Relaxed point defects in InAs (P63mc)

Each is one defect in a periodic cell, named by the atoms that it adds and removes. Nearby atoms may have rearranged, and its site needn't be the most stable one. Unless it was free, the lattice is the bulk crystal's, which may come from another functional.

One interstitial Cl atom (As24ClIn24, charge +1), loosely relaxed in r2SCAN+rVV10:
49
Lattice="8.5817 0 -7.0538 -4.2909 7.432 -7.0538 4.2909 7.432 7.0538" pbc="T T T"
In 4.345 4.948 -10.497
In 1.46 8.331 -10.362
In 6.491 8.504 -10.432
As 4.256 4.915 -7.875
As 2.113 8.63 -7.876
As 6.431 8.608 -7.842
In 4.291 9.932 -7.139
In 2.105 6.145 -6.999
In 6.391 6.122 -6.966
In -0.045 9.87 -7.047
In 8.573 9.895 -7.011
As 9.372 2.896 -4.63
Cl 7.068 2.799 -4.467
As 4.234 9.915 -4.49
As 3.98 2.466 -4.413
As -2.113 6.135 -4.424
As 2.229 6.234 -4.386
As -0.102 9.937 -4.416
As 8.498 9.934 -4.374
As 6.482 13.561 -4.419
As 6.508 6.185 -4.348
In 2.088 8.722 -3.568
In 4.352 4.924 -3.486
In 0.1 5.025 -3.523
In 8.859 5.29 -3.512
In 6.347 8.678 -3.542
In 4.334 12.333 -3.528
In 0.06 12.403 -3.523
In 10.676 8.841 -3.419
As 2.206 1.119 -0.994
As 4.234 4.914 -0.866
As -0.013 5.014 -0.895
As 8.573 4.989 -0.92
As 6.391 8.643 -0.901
As 2.113 8.706 -0.933
As -0.056 12.354 -0.888
As 4.267 12.373 -0.891
As 10.783 8.729 -0.784
In 0.19 2.511 -0.178
In 2.125 6.25 -0.018
In 6.377 6.159 -0.038
In 10.705 6.214 -0.004
In 8.54 9.847 0.018
In 4.256 9.897 -0.012
In 2.088 13.559 -0.008
As 6.493 6.146 2.595
As 2.38 6.46 2.606
As 4.18 10.015 2.624
In 6.18 8.598 3.454

One interstitial Cl atom (As24ClIn24, atomic moments summing to 0.6 μB), loosely relaxed in r2SCAN+rVV10:
49
Lattice="8.5817 0 -7.0538 -4.2909 7.432 -7.0538 4.2909 7.432 7.0538" pbc="T T T"
In 4.329 4.968 -10.517
In 6.48 8.556 -10.484
As 4.244 4.91 -7.887
As 2.075 8.631 -7.899
As 6.395 8.611 -7.879
In 4.25 9.897 -7.112
In 2.091 6.149 -7.019
In 6.384 6.133 -6.979
In -0.092 9.858 -7.01
In 8.549 9.877 -7.043
As 9.875 3.078 -4.822
Cl 7.046 2.882 -4.56
As 4.318 9.939 -4.467
As 3.907 2.46 -4.387
As -2.116 6.153 -4.422
As 2.24 6.241 -4.397
As 6.494 6.197 -4.351
As 0.045 9.874 -4.38
As 8.527 9.951 -4.397
As 6.473 13.612 -4.427
In 0.034 12.372 -3.551
In 4.343 4.911 -3.499
In 0.097 5.066 -3.503
In 8.788 5.126 -3.536
In 2.226 8.709 -3.521
In 6.41 8.68 -3.53
In 4.332 12.376 -3.525
In 5.836 1.029 -3.386
In 10.691 8.854 -3.432
As 2.127 1.132 -0.959
As 4.223 4.898 -0.863
As 8.544 4.943 -0.923
As -0.034 4.984 -0.884
As 2.107 8.649 -0.891
As 6.375 8.638 -0.89
As -0.06 12.343 -0.902
As 4.251 12.352 -0.886
As 10.717 8.7 -0.797
In 0.07 2.48 -0.054
In 6.37 6.147 -0.033
In 10.682 6.178 -0.023
In 4.229 9.876 0.014
In 2.08 13.561 -0.007
In 2.108 6.185 0.059
In 8.508 9.852 0.055
As 6.468 6.15 2.601
As 4.183 10.045 2.645
As 2.319 6.448 2.673
In 6.146 8.583 3.498

One interstitial Cl atom (As48ClIn48, charge -1), relaxed in r2SCAN+rVV10:
97
Lattice="0 0 14.1076 12.8726 7.432 0 0 14.864 0" pbc="T T T"
In 0.002 2.46 0.03
In 4.303 2.486 0
In 2.128 6.192 0.014
In 6.448 6.18 0.015
In 10.748 6.205 0.025
In 0.007 9.896 0.001
In 4.306 9.928 0.016
In 8.572 9.924 0
In 2.131 13.637 0.03
In 6.427 13.614 0.014
In 10.749 13.632 0.016
In 8.576 17.362 0.016
Cl 0 0.002 1.249
As 4.27 2.468 2.645
As 0.002 9.935 2.645
As 8.603 9.901 2.645
As 10.575 6.108 2.71
As 2.134 6.232 2.652
As 6.403 6.169 2.653
As 4.329 9.893 2.655
As 12.87 10.088 2.714
As 2.298 13.538 2.715
As 6.464 13.601 2.653
As 10.728 13.672 2.654
As 8.542 17.331 2.654
In 2.095 1.214 3.487
In 4.243 4.95 3.523
In 6.458 8.64 3.52
In 10.763 8.646 3.492
In 2.152 8.703 3.523
In 8.611 12.381 3.523
In 6.404 16.072 3.523
In 10.707 16.143 3.52
In 12.865 19.868 3.491
In 8.477 4.902 3.626
In 4.385 12.326 3.632
In 12.86 12.503 3.631
As 2.136 1.235 6.15
As 8.548 4.937 6.248
As 4.275 4.954 6.166
As 2.151 8.684 6.167
As 6.443 8.658 6.165
As 10.729 8.667 6.153
As 8.594 12.387 6.168
As 6.427 16.091 6.166
As 10.719 16.117 6.165
As 12.869 19.824 6.152
As 4.32 12.369 6.251
As 12.871 12.423 6.251
In 4.284 2.473 7.041
In 0.002 9.918 7.044
In 8.59 9.906 7.045
In 0 2.477 7.057
In 2.163 6.22 7.087
In 6.41 6.195 7.086
In 10.727 6.194 7.058
In 4.309 9.884 7.085
In 2.145 13.625 7.056
In 6.468 13.628 7.087
In 10.714 13.653 7.086
In 8.571 17.318 7.086
As 0.002 2.485 9.696
As 4.313 2.495 9.679
As 2.158 6.205 9.721
As 6.429 6.207 9.72
As 10.73 6.2 9.698
As 0.004 9.89 9.681
As 4.295 9.904 9.72
As 8.563 9.93 9.681
As 2.149 13.631 9.696
As 6.448 13.639 9.722
As 10.72 13.639 9.72
As 8.586 17.338 9.72
In 2.165 1.257 10.566
In 4.288 4.956 10.612
In 8.577 4.96 10.584
In 2.142 8.677 10.614
In 6.437 8.678 10.615
In 10.699 8.691 10.567
In 4.291 12.39 10.584
In 8.579 12.391 10.614
In 12.869 12.395 10.584
In 6.432 16.111 10.613
In 10.727 16.11 10.615
In 12.871 19.795 10.566
As 2.189 1.265 13.181
As 4.284 4.967 13.247
As 8.58 4.957 13.219
As 2.161 8.668 13.25
As 6.43 8.663 13.25
As 10.68 8.7 13.182
As 0.002 12.334 13.18
As 4.291 12.387 13.219
As 8.585 12.405 13.249
As 12.869 12.389 13.219
As 6.442 16.097 13.248
As 10.715 16.107 13.25
